Relaxed structures: P6322 Ni3N(0001) on Pm-3m CsPbCl3(100)

5 cells of Ni3N(0001) on 3 of CsPbCl3(100), with [1-100] along [011]; the film is strained by +4.4% and +0.5% in the plane and −2.6% along its normal. The learned potential PET-MAD placed the film on the substrate, for up to three pairs of terminations. DFT then relaxed up to 6 Å on each side of the interface, with the rest of the substrate held and the rest of the film rigid, and the same atoms of each slab alone.

The interface (36 Cl, 12 Cs, 30 N, 90 Ni and 12 Pb atoms), relaxed in r2SCAN+rVV10:
180
Lattice="5.6251 5.6251 0 -11.2503 5.6251 0 0 0 48" pbc="T T F"
Cl -2.85 2.801 7.443
Cl 2.775 2.801 7.443
Cl -2.85 8.427 7.443
Cs -5.633 5.624 7.988
Cs -0.008 5.624 7.988
Cs 5.617 5.624 7.988
Pb -2.825 2.815 10.214
Pb 2.801 2.815 10.214
Pb -2.825 8.44 10.214
Cl -8.457 5.627 10.347
Cl -2.832 5.627 10.347
Cl 2.793 5.627 10.347
Cl -0.009 2.798 10.352
Cl -5.634 8.424 10.352
Cl -0.009 8.424 10.352
Cs 0 0 13.139
Cl -2.813 2.813 13.139
Cl 2.813 2.813 13.139
Cs -5.625 5.625 13.139
Cs 0 5.625 13.139
Cl -2.813 8.438 13.139
Cl -5.625 2.813 15.952
Pb -2.813 2.813 15.952
Cl 0 2.813 15.952
Pb 2.813 2.813 15.952
Cl -8.438 5.625 15.952
Cl -2.813 5.625 15.952
Cl 2.813 5.625 15.952
Cl -5.625 8.438 15.952
Pb -2.813 8.438 15.952
Cs 0 0 18.764
Cl -2.813 2.813 18.764
Cl 2.813 2.813 18.764
Cs -5.625 5.625 18.764
Cs 0 5.625 18.764
Cl -2.813 8.438 18.764
Cl -5.625 2.813 21.577
Pb -2.813 2.813 21.577
Cl 0 2.813 21.577
Pb 2.813 2.813 21.577
Cl -8.438 5.625 21.577
Cl -2.813 5.625 21.577
Cl 2.813 5.625 21.577
Cl -5.625 8.438 21.577
Pb -2.813 8.438 21.577
Cs -5.664 5.522 23.968
Cs 0.129 5.622 24.051
Cs -11.152 5.714 24.08
Cl -2.806 2.26 24.365
Cl 2.436 2.86 24.374
Cl -2.764 8.963 24.374
Cl -2.75 5.627 25.914
Pb -2.733 3.147 27.275
Pb -3.462 8.005 27.332
Pb -7.653 8.29 27.315
Cl -9.328 5.74 27.552
Cl -5.866 5.865 27.595
Cl -0.138 8.046 27.567
Cl 4.079 5.651 27.697
Cl 0.276 4.55 27.777
Ni -0.964 5.692 29.445
Ni -6.006 7.302 29.372
Ni -1.623 8.315 29.449
Ni -2.079 1.436 29.491
Ni -0.176 3.127 29.535
Ni 1.692 4.949 29.531
Ni -8.135 5.237 29.461
Ni -10.576 6.097 29.484
Ni 0.961 7.563 29.462
Ni -6.808 9.839 29.462
Ni -5.273 4.777 29.575
Ni -2.883 3.867 29.705
Ni -3.521 6.602 29.676
Ni -8.709 8.141 29.679
Ni -4.195 9.09 29.654
N 0.962 2.005 30.427
N -6.873 4.28 30.354
N 2.075 6.487 30.426
N -2.386 5.428 30.485
N -5.769 8.73 30.472
Ni -0.529 1.588 31.467
Ni -5.746 3.179 31.468
Ni 3.213 5.356 31.465
Ni -6.556 5.774 31.498
Ni 0.582 6.109 31.522
Ni -9.169 6.469 31.527
Ni -2.705 9.46 31.514
Ni -3.172 2.345 31.553
Ni 1.331 3.486 31.596
Ni -1.285 4.254 31.561
Ni -3.907 5.05 31.626
Ni -1.937 6.919 31.567
Ni -4.675 7.597 31.607
Ni -7.248 8.372 31.551
Ni -5.4 10.266 31.567
N 4.691 5.743 32.543
N -7.676 6.858 32.55
N -4.284 3.49 32.575
N 0.218 4.614 32.581
N -3.134 7.999 32.576
Ni -2.018 1.266 33.568
Ni -0.171 3.096 33.605
Ni -2.762 3.855 33.596
Ni -5.402 4.649 33.581
Ni 1.739 5 33.589
Ni -8.041 5.348 33.593
Ni -0.887 5.77 33.591
Ni -10.665 6.128 33.587
Ni -3.522 6.5 33.622
Ni -6.161 7.237 33.6
Ni 0.946 7.608 33.594
Ni -8.759 8.014 33.586
Ni -1.61 8.368 33.591
Ni -4.261 9.156 33.577
Ni -6.908 9.862 33.6
N 0.985 2.003 34.616
N -6.891 4.253 34.616
N -2.39 5.378 34.616
N 2.11 6.503 34.616
N -5.765 8.753 34.616
Ni -0.528 1.631 35.645
Ni -5.785 3.105 35.636
Ni -1.285 4.23 35.636
Ni -3.903 5.006 35.645
Ni 3.215 5.355 35.636
Ni 0.597 6.131 35.645
Ni -9.16 6.48 35.636
Ni -4.66 7.605 35.636
Ni -7.278 8.381 35.645
Ni -2.778 9.506 35.645
Ni -3.139 2.387 35.656
Ni 1.361 3.512 35.656
Ni -6.514 5.762 35.656
Ni -2.014 6.887 35.656
Ni -5.389 10.262 35.656
N -4.282 3.496 36.672
N 0.218 4.621 36.672
N 4.718 5.746 36.672
N -7.657 6.871 36.672
N -3.157 7.996 36.672
Ni -2.029 1.273 37.667
Ni -0.168 3.103 37.695
Ni -2.753 3.875 37.681
Ni -5.404 4.648 37.667
Ni 1.747 5 37.681
Ni -8.043 5.353 37.695
Ni -0.904 5.774 37.667
Ni -10.628 6.125 37.681
Ni -3.543 6.478 37.695
Ni -6.128 7.25 37.681
Ni 0.957 7.603 37.695
Ni -8.779 8.024 37.667
Ni -1.628 8.375 37.681
Ni -4.279 9.149 37.667
Ni -6.918 9.853 37.695
N 0.978 2.007 38.747
N -6.897 4.257 38.747
N -2.397 5.382 38.747
N 2.103 6.507 38.747
N -5.772 8.757 38.747
Ni -3.123 2.405 39.748
Ni -5.756 3.115 39.734
Ni 1.377 3.53 39.748
Ni -1.256 4.24 39.734
Ni 3.244 5.365 39.734
Ni -6.498 5.78 39.748
Ni -9.131 6.49 39.734
Ni -1.998 6.905 39.748
Ni -4.631 7.615 39.734
Ni -5.373 10.28 39.748
Ni -0.549 1.602 39.751
Ni -3.925 4.977 39.751
Ni 0.576 6.102 39.751
Ni -7.3 8.352 39.751
Ni -2.8 9.477 39.751
N -4.252 3.457 40.563
N 0.248 4.582 40.563
N 4.748 5.707 40.563
N -7.627 6.832 40.563
N -3.127 7.957 40.563

The strained slab of P6322 Ni3N(0001) alone (30 N and 90 Ni atoms), relaxed in r2SCAN+rVV10:
120
Lattice="5.6251 5.6251 0 -11.2503 5.6251 0 0 0 24" pbc="T T F"
Ni -1.97 1.317 6.523
Ni -0.236 3.202 6.521
Ni -2.759 3.796 6.521
Ni 4.265 4.327 6.522
Ni -5.345 4.692 6.523
Ni 1.742 4.921 6.521
Ni -8.11 5.452 6.522
Ni -0.845 5.817 6.523
Ni -10.633 6.046 6.521
Ni -3.61 6.577 6.522
Ni -6.133 7.171 6.521
Ni 0.89 7.702 6.522
Ni -8.72 8.066 6.523
Ni -1.634 8.296 6.521
Ni -4.22 9.192 6.523
N 0.94 2.036 7.214
N -6.935 4.285 7.214
N -2.435 5.41 7.215
N 2.065 6.535 7.214
N -5.81 8.786 7.214
Ni -0.514 1.633 8.46
Ni -3.151 2.367 8.479
Ni -5.792 3.115 8.465
Ni 1.349 3.492 8.479
Ni -1.292 4.24 8.465
Ni -3.889 5.008 8.46
Ni 3.208 5.365 8.465
Ni -6.526 5.742 8.479
Ni 0.611 6.133 8.46
Ni -9.167 6.49 8.465
Ni -2.026 6.868 8.479
Ni -4.667 7.615 8.465
Ni -7.265 8.383 8.46
Ni -2.764 9.508 8.46
Ni -5.401 10.242 8.479
N -4.288 3.496 9.467
N 0.212 4.621 9.467
N 4.712 5.746 9.467
N -7.663 6.871 9.467
N -3.163 7.996 9.467
Ni -2.019 1.274 10.498
Ni -0.166 3.113 10.521
Ni -2.767 3.878 10.505
Ni -5.395 4.649 10.498
Ni 1.733 5.003 10.505
Ni -8.041 5.363 10.521
Ni -0.894 5.774 10.498
Ni -10.642 6.128 10.505
Ni -3.541 6.488 10.521
Ni -6.142 7.253 10.505
Ni 0.959 7.613 10.521
Ni -8.77 8.024 10.498
Ni -1.642 8.378 10.505
Ni -4.27 9.149 10.498
Ni -6.916 9.863 10.521
N 0.982 2.01 11.531
N -6.893 4.26 11.531
N -2.393 5.385 11.531
N 2.107 6.51 11.531
N -5.768 8.76 11.531
Ni -0.531 1.638 12.56
Ni -3.141 2.394 12.571
Ni -5.788 3.112 12.552
Ni 1.359 3.519 12.571
Ni -1.288 4.237 12.552
Ni -3.906 5.013 12.56
Ni 3.212 5.362 12.552
Ni -6.516 5.769 12.571
Ni 0.594 6.138 12.56
Ni -9.163 6.487 12.552
Ni -2.016 6.894 12.571
Ni -4.663 7.612 12.552
Ni -7.281 8.388 12.56
Ni -2.781 9.513 12.56
Ni -5.391 10.269 12.571
N -4.284 3.503 13.587
N 0.216 4.628 13.587
N 4.716 5.753 13.587
N -7.66 6.878 13.587
N -3.159 8.003 13.587
Ni -2.031 1.28 14.582
Ni -0.171 3.11 14.61
Ni -2.755 3.882 14.596
Ni -5.406 4.655 14.582
Ni 1.745 5.007 14.596
Ni -8.046 5.36 14.61
Ni -0.906 5.78 14.582
Ni -10.63 6.132 14.596
Ni -3.546 6.485 14.61
Ni -6.13 7.257 14.596
Ni 0.955 7.61 14.61
Ni -8.781 8.03 14.582
Ni -1.63 8.382 14.596
Ni -4.281 9.156 14.582
Ni -6.921 9.86 14.61
N 0.976 2.014 15.662
N -6.9 4.264 15.662
N -2.399 5.389 15.662
N 2.101 6.514 15.662
N -5.775 8.764 15.662
Ni -5.759 3.122 16.649
Ni -1.258 4.247 16.649
Ni 3.242 5.372 16.649
Ni -9.134 6.497 16.649
Ni -4.634 7.622 16.649
Ni -0.552 1.609 16.666
Ni -3.126 2.412 16.664
Ni 1.374 3.537 16.664
Ni -3.927 4.984 16.666
Ni -6.501 5.787 16.664
Ni 0.573 6.109 16.666
Ni -2.001 6.912 16.664
Ni -7.302 8.359 16.666
Ni -2.802 9.484 16.666
Ni -5.376 10.287 16.664
N -4.255 3.464 17.478
N 0.245 4.589 17.478
N 4.746 5.714 17.478
N -7.63 6.839 17.478
N -3.13 7.964 17.478

The interface (36 Cl, 12 Cs, 30 N, 90 Ni and 12 Pb atoms), relaxed in r2SCAN+rVV10:
180
Lattice="5.6251 5.6251 0 -11.2503 5.6251 0 0 0 46.08" pbc="T T F"
Pb -2.824 2.806 6.662
Pb 2.801 2.806 6.662
Pb -2.824 8.431 6.662
Cl -0.003 2.8 7.056
Cl -8.445 5.62 7.056
Cl -2.82 5.62 7.056
Cl 2.805 5.62 7.056
Cl -5.628 8.426 7.056
Cl -0.003 8.426 7.056
Cl -2.815 2.803 9.338
Cl -8.44 8.428 9.338
Cl -2.815 8.428 9.338
Cs -5.627 5.618 9.384
Cs -0.002 5.618 9.384
Cs -5.627 11.243 9.384
Cl -5.625 2.813 12.209
Pb -2.813 2.813 12.209
Cl 0 2.813 12.209
Pb 2.813 2.813 12.209
Cl -8.438 5.625 12.209
Cl -2.813 5.625 12.209
Cl 2.813 5.625 12.209
Cl -5.625 8.438 12.209
Pb -2.813 8.438 12.209
Cs 0 0 15.021
Cl -2.813 2.813 15.021
Cl 2.813 2.813 15.021
Cs -5.625 5.625 15.021
Cs 0 5.625 15.021
Cl -2.813 8.438 15.021
Cl -5.625 2.813 17.834
Pb -2.813 2.813 17.834
Cl 0 2.813 17.834
Pb 2.813 2.813 17.834
Cl -8.438 5.625 17.834
Cl -2.813 5.625 17.834
Cl 2.813 5.625 17.834
Cl -5.625 8.438 17.834
Pb -2.813 8.438 17.834
Cs 0 0 20.646
Cl -2.813 2.813 20.646
Cl 2.813 2.813 20.646
Cs -5.625 5.625 20.646
Cs 0 5.625 20.646
Cl -2.813 8.438 20.646
Cl -8.469 5.636 23.038
Cl -0.014 2.819 23.075
Cl -5.644 8.451 23.118
Cl -2.855 5.636 23.227
Cl 2.812 5.629 23.158
Cl -0.011 8.439 23.224
Pb 2.798 2.813 23.432
Pb -2.804 2.83 23.474
Pb -2.831 8.475 23.454
Cs 0.007 0.018 25.397
Cs 0.034 5.564 25.424
Cs -5.77 5.684 25.428
Cl -2.177 2.828 26.39
Cl -8.552 8.116 26.378
Cl -2.982 8.996 26.352
Ni -3.548 3.104 28.252
Ni 3.543 3.543 28.265
Ni -8.646 4.612 28.288
Ni -0.865 2.236 28.413
Ni -9.59 7.2 28.4
Ni -2.288 7.645 28.423
Ni -6.121 3.949 28.506
Ni 0.969 4.399 28.516
Ni -1.677 5.115 28.53
Ni -4.215 5.674 28.507
Ni 2.767 6.11 28.489
Ni -6.739 6.484 28.543
Ni 0.23 6.806 28.525
Ni -5.159 8.406 28.503
Ni -5.707 11 28.511
N -0.574 3.842 29.215
N -8.364 6.12 29.237
N -3.899 7.304 29.195
N -4.985 2.775 29.266
N 3.964 4.984 29.256
Ni -1.263 0.847 30.446
Ni 0.579 2.692 30.363
Ni -2.013 3.47 30.387
Ni -4.576 4.23 30.45
Ni 2.496 4.581 30.423
Ni -7.271 4.961 30.424
Ni -9.846 5.709 30.368
Ni -2.762 6.166 30.425
Ni -5.351 6.881 30.447
Ni 1.741 7.25 30.409
Ni -8.032 7.619 30.398
Ni -0.884 8.012 30.445
Ni -3.51 8.746 30.405
Ni -6.201 9.456 30.422
Ni -0.143 5.362 30.473
N -2.388 1.978 31.435
N 2.075 3.079 31.415
N -5.756 5.359 31.433
N -4.66 9.849 31.411
N -1.268 6.493 31.455
Ni -6.881 6.507 32.45
Ni -5.753 10.995 32.446
Ni -0.871 2.358 32.46
Ni -3.494 3.122 32.463
Ni -6.142 3.855 32.482
Ni 0.996 4.245 32.45
Ni -8.763 4.609 32.456
Ni -1.66 4.97 32.477
Ni -4.233 5.729 32.465
Ni 2.848 6.091 32.474
Ni 0.264 6.853 32.468
Ni -9.53 7.204 32.466
Ni -2.381 7.65 32.465
Ni -5.017 8.351 32.478
Ni -7.653 9.103 32.47
N -5.002 2.739 33.489
N -0.502 3.864 33.489
N 3.998 4.989 33.489
N -8.377 6.114 33.489
N -3.877 7.239 33.489
Ni -1.251 0.873 34.528
Ni 0.603 2.716 34.509
Ni -2.015 3.493 34.517
Ni -4.626 4.248 34.528
Ni 2.485 4.618 34.517
Ni -7.272 4.966 34.509
Ni -0.125 5.373 34.528
Ni -9.89 5.743 34.517
Ni -2.772 6.091 34.509
Ni -5.39 6.868 34.517
Ni 1.728 7.216 34.509
Ni -8.001 7.624 34.528
Ni -0.89 7.993 34.517
Ni -3.501 8.749 34.528
Ni -6.147 9.466 34.509
N -2.394 1.982 35.544
N 2.106 3.107 35.544
N -5.769 5.357 35.544
N -1.269 6.482 35.544
N -4.644 9.857 35.544
Ni -3.516 3.135 36.539
Ni 0.984 4.26 36.539
Ni -6.891 6.51 36.539
Ni -2.391 7.635 36.539
Ni -5.766 11.01 36.539
Ni -0.865 2.361 36.553
Ni -6.155 3.84 36.568
Ni -8.74 4.612 36.553
Ni -1.655 4.965 36.568
Ni -4.24 5.737 36.553
Ni 2.845 6.09 36.568
Ni 0.261 6.862 36.553
Ni -9.53 7.215 36.568
Ni -5.03 8.34 36.568
Ni -7.615 9.112 36.553
N -5.009 2.744 37.619
N -0.509 3.869 37.619
N 3.991 4.994 37.619
N -8.384 6.119 37.619
N -3.884 7.244 37.619
Ni -1.235 0.892 38.621
Ni 0.632 2.726 38.607
Ni -2.036 3.463 38.624
Ni -4.61 4.267 38.621
Ni 2.464 4.588 38.624
Ni -7.243 4.976 38.607
Ni -0.11 5.392 38.621
Ni -9.912 5.713 38.624
Ni -2.743 6.101 38.607
Ni -5.412 6.838 38.624
Ni 1.757 7.226 38.607
Ni -7.985 7.642 38.621
Ni -0.911 7.963 38.624
Ni -3.485 8.767 38.621
Ni -6.118 9.476 38.607
N -2.364 1.943 39.435
N 2.136 3.068 39.435
N -5.739 5.318 39.435
N -1.239 6.443 39.435
N -4.614 9.819 39.435

The interface (36 Cl, 12 Cs, 30 N, 90 Ni and 12 Pb atoms), relaxed in r2SCAN+rVV10:
180
Lattice="5.6251 5.6251 0 -11.2503 5.6251 0 0 0 48" pbc="T T F"
Cl -2.85 2.801 7.457
Cl 2.775 2.801 7.457
Cl -2.85 8.427 7.457
Cs -5.633 5.624 8.001
Cs -0.008 5.624 8.001
Cs 5.617 5.624 8.001
Pb -2.825 2.815 10.227
Pb 2.801 2.815 10.227
Pb -2.825 8.44 10.227
Cl -0.009 2.798 10.365
Cl -8.457 5.627 10.361
Cl -2.832 5.627 10.361
Cl 2.793 5.627 10.361
Cl -5.634 8.424 10.365
Cl -0.009 8.424 10.365
Cs 0 0 13.152
Cl -2.813 2.813 13.152
Cl 2.813 2.813 13.152
Cs -5.625 5.625 13.152
Cs 0 5.625 13.152
Cl -2.813 8.438 13.152
Cl -5.625 2.813 15.965
Pb -2.813 2.813 15.965
Cl 0 2.813 15.965
Pb 2.813 2.813 15.965
Cl -8.438 5.625 15.965
Cl -2.813 5.625 15.965
Cl 2.813 5.625 15.965
Cl -5.625 8.438 15.965
Pb -2.813 8.438 15.965
Cs 0 0 18.777
Cl -2.813 2.813 18.777
Cl 2.813 2.813 18.777
Cs -5.625 5.625 18.777
Cs 0 5.625 18.777
Cl -2.813 8.438 18.777
Cl -5.625 2.813 21.59
Pb -2.813 2.813 21.59
Cl 0 2.813 21.59
Pb 2.813 2.813 21.59
Cl -8.438 5.625 21.59
Cl -2.813 5.625 21.59
Cl 2.813 5.625 21.59
Cl -5.625 8.438 21.59
Pb -2.813 8.438 21.59
Cl -2.985 2.709 24.373
Cl 2.793 2.927 24.439
Cs 5.608 5.62 24.425
Cs -5.643 5.565 24.451
Cs 0.049 5.673 24.479
Cl -2.613 8.433 24.469
Cl -5.608 8.383 26.71
Cl 0.014 2.829 26.768
Cl -8.506 5.625 26.784
Cl -2.814 5.633 26.798
Cl 2.924 5.643 26.989
Pb -2.779 2.833 27.073
Cl -5.603 2.874 27.127
Pb -8.413 8.43 27.144
Pb -2.835 8.452 27.175
N -2.835 2.687 29.597
N 1.636 3.792 29.613
N -6.239 6.058 29.598
N -1.746 7.17 29.623
N -5.117 10.549 29.592
Ni -0.547 0.412 30.392
Ni 1.301 2.292 30.432
Ni -1.323 3.034 30.425
Ni -3.914 3.797 30.426
Ni 3.143 4.145 30.42
Ni -6.563 4.55 30.392
Ni 0.585 4.918 30.413
Ni -9.228 5.282 30.366
Ni -2.059 5.664 30.419
Ni -4.729 6.41 30.38
Ni 2.452 6.796 30.419
Ni -7.313 7.168 30.388
Ni -0.222 7.532 30.378
Ni -2.809 8.302 30.404
Ni -5.445 9.042 30.384
N -5.44 3.419 31.405
N -0.929 4.543 31.433
N 3.564 5.668 31.418
N -8.819 6.781 31.417
N -4.329 7.915 31.411
Ni -4.348 2.265 32.443
Ni -7.724 5.629 32.435
Ni -3.226 6.766 32.438
Ni -1.328 8.693 32.449
Ni -6.594 10.138 32.443
Ni -1.665 1.539 32.477
Ni 0.158 3.389 32.46
Ni -2.455 4.196 32.468
Ni -5.051 4.92 32.461
Ni 2.045 5.319 32.463
Ni -0.543 6.052 32.47
Ni -10.333 6.432 32.459
Ni -5.842 7.568 32.452
Ni -8.418 8.284 32.474
Ni -3.93 9.418 32.46
N -2.83 2.66 33.469
N 1.677 3.785 33.474
N -6.206 6.034 33.464
N -1.708 7.165 33.466
N -5.08 10.532 33.472
Ni -0.557 0.427 34.492
Ni 1.29 2.283 34.512
Ni -1.325 3.043 34.501
Ni -3.936 3.805 34.488
Ni 3.182 4.167 34.499
Ni -6.585 4.535 34.508
Ni 0.567 4.931 34.491
Ni -9.198 5.292 34.497
Ni -2.085 5.664 34.511
Ni -4.701 6.421 34.494
Ni 2.413 6.786 34.512
Ni -7.309 7.173 34.488
Ni -0.202 7.547 34.498
Ni -2.812 8.307 34.485
Ni -5.462 9.032 34.51
N -5.439 3.427 35.528
N -0.939 4.552 35.528
N 3.561 5.677 35.528
N -8.814 6.802 35.528
N -4.314 7.927 35.528
Ni -4.334 2.277 36.536
Ni 0.166 3.402 36.536
Ni -2.454 4.183 36.549
Ni 2.046 5.308 36.549
Ni -7.709 5.652 36.536
Ni -10.329 6.434 36.549
Ni -3.209 6.777 36.536
Ni -5.829 7.559 36.549
Ni -1.329 8.684 36.549
Ni -6.584 10.152 36.536
Ni -1.677 1.554 36.561
Ni -5.052 4.929 36.561
Ni -0.552 6.054 36.561
Ni -8.427 8.304 36.561
Ni -3.927 9.429 36.561
N -2.828 2.665 37.57
N 1.672 3.791 37.57
N -6.203 6.04 37.57
N -1.703 7.165 37.57
N -5.078 10.541 37.57
Ni -0.57 0.427 38.57
Ni 1.302 2.287 38.594
Ni -1.322 3.057 38.585
Ni -3.946 3.802 38.57
Ni 3.178 4.182 38.585
Ni -6.573 4.537 38.594
Ni 0.555 4.927 38.57
Ni -9.197 5.307 38.585
Ni -2.073 5.662 38.594
Ni -4.697 6.432 38.585
Ni 2.427 6.787 38.594
Ni -7.321 7.177 38.57
Ni -0.197 7.557 38.585
Ni -2.82 8.302 38.57
Ni -5.448 9.037 38.594
N -5.423 3.409 39.77
N -0.923 4.534 39.77
N 3.577 5.659 39.77
N -8.798 6.784 39.77
N -4.298 7.909 39.77
Ni -1.637 1.61 40.533
Ni -4.27 2.224 40.516
Ni 0.23 3.349 40.516
Ni -2.517 4.188 40.537
Ni -5.012 4.985 40.533
Ni 1.983 5.313 40.537
Ni -7.645 5.599 40.516
Ni -0.512 6.11 40.533
Ni -10.393 6.438 40.537
Ni -3.145 6.724 40.516
Ni -5.892 7.563 40.537
Ni -8.387 8.36 40.533
Ni -1.392 8.688 40.537
Ni -3.887 9.485 40.533
Ni -6.52 10.1 40.516

The strained slab of P6322 Ni3N(0001) alone (30 N and 90 Ni atoms), relaxed in r2SCAN+rVV10:
120
Lattice="5.6251 5.6251 0 -11.2503 5.6251 0 0 0 24" pbc="T T F"
N -2.858 2.668 6.532
N 1.642 3.793 6.533
N -6.233 6.043 6.532
N -1.733 7.168 6.532
N -5.108 10.543 6.532
Ni -0.542 0.404 7.341
Ni -1.359 3.028 7.338
Ni -3.918 3.779 7.341
Ni 3.141 4.153 7.338
Ni 0.582 4.904 7.341
Ni -9.234 5.278 7.338
Ni -4.735 6.403 7.338
Ni -7.293 7.154 7.341
Ni -0.234 7.528 7.338
Ni -2.792 8.279 7.341
Ni 1.312 2.298 7.351
Ni -6.563 4.548 7.351
Ni -2.063 5.673 7.351
Ni 2.437 6.798 7.351
Ni -5.438 9.048 7.351
N -5.44 3.413 8.354
N -0.94 4.538 8.354
N 3.561 5.663 8.354
N -8.815 6.788 8.354
N -4.314 7.913 8.354
Ni -1.669 1.538 9.408
Ni -4.348 2.259 9.384
Ni 0.152 3.384 9.384
Ni -2.458 4.189 9.398
Ni -5.044 4.913 9.408
Ni 2.042 5.314 9.398
Ni -7.723 5.634 9.384
Ni -0.544 6.038 9.408
Ni -10.333 6.439 9.398
Ni -3.223 6.759 9.384
Ni -5.833 7.564 9.398
Ni -8.419 8.288 9.408
Ni -1.333 8.689 9.398
Ni -3.919 9.413 9.408
Ni -6.598 10.134 9.384
N -2.829 2.655 10.408
N 1.671 3.78 10.408
N -6.204 6.03 10.408
N -1.704 7.155 10.408
N -5.079 10.53 10.408
Ni -0.559 0.423 11.429
Ni 1.29 2.28 11.45
Ni -1.324 3.039 11.437
Ni -3.934 3.798 11.429
Ni 3.176 4.164 11.437
Ni -6.585 4.53 11.45
Ni 0.566 4.923 11.429
Ni -9.199 5.289 11.437
Ni -2.085 5.655 11.45
Ni -4.699 6.414 11.437
Ni 2.415 6.78 11.45
Ni -7.309 7.173 11.429
Ni -0.199 7.539 11.437
Ni -2.809 8.299 11.429
Ni -5.461 9.03 11.45
N -5.439 3.421 12.468
N -0.939 4.546 12.468
N 3.562 5.671 12.468
N -8.814 6.796 12.468
N -4.314 7.921 12.468
Ni -1.677 1.548 13.502
Ni -4.334 2.271 13.476
Ni 0.166 3.396 13.476
Ni -2.454 4.177 13.489
Ni -5.052 4.923 13.502
Ni 2.046 5.303 13.489
Ni -7.709 5.646 13.476
Ni -0.552 6.048 13.502
Ni -10.329 6.428 13.489
Ni -3.209 6.771 13.476
Ni -5.829 7.553 13.489
Ni -8.427 8.298 13.502
Ni -1.329 8.678 13.489
Ni -3.927 9.423 13.502
Ni -6.584 10.146 13.476
N -2.828 2.659 14.51
N 1.672 3.784 14.51
N -6.203 6.035 14.51
N -1.703 7.16 14.51
N -5.078 10.535 14.51
Ni -0.57 0.421 15.51
Ni 1.303 2.281 15.534
Ni -1.322 3.051 15.525
Ni -3.945 3.796 15.51
Ni 3.178 4.176 15.525
Ni -6.573 4.531 15.534
Ni 0.555 4.921 15.51
Ni -9.197 5.301 15.525
Ni -2.072 5.656 15.534
Ni -4.697 6.426 15.525
Ni 2.428 6.781 15.534
Ni -7.321 7.171 15.51
Ni -0.197 7.551 15.525
Ni -2.82 8.296 15.51
Ni -5.448 9.031 15.534
N -5.423 3.402 16.71
N -0.923 4.527 16.71
N 3.577 5.653 16.71
N -8.798 6.778 16.71
N -4.298 7.903 16.71
Ni -1.637 1.604 17.473
Ni -4.27 2.218 17.456
Ni 0.231 3.343 17.456
Ni -2.517 4.181 17.477
Ni -5.012 4.979 17.473
Ni 1.983 5.307 17.477
Ni -7.645 5.593 17.456
Ni -0.512 6.104 17.473
Ni -10.392 6.432 17.477
Ni -3.144 6.718 17.456
Ni -5.892 7.557 17.477
Ni -8.387 8.354 17.473
Ni -1.392 8.682 17.477
Ni -3.887 9.479 17.473
Ni -6.519 10.094 17.456
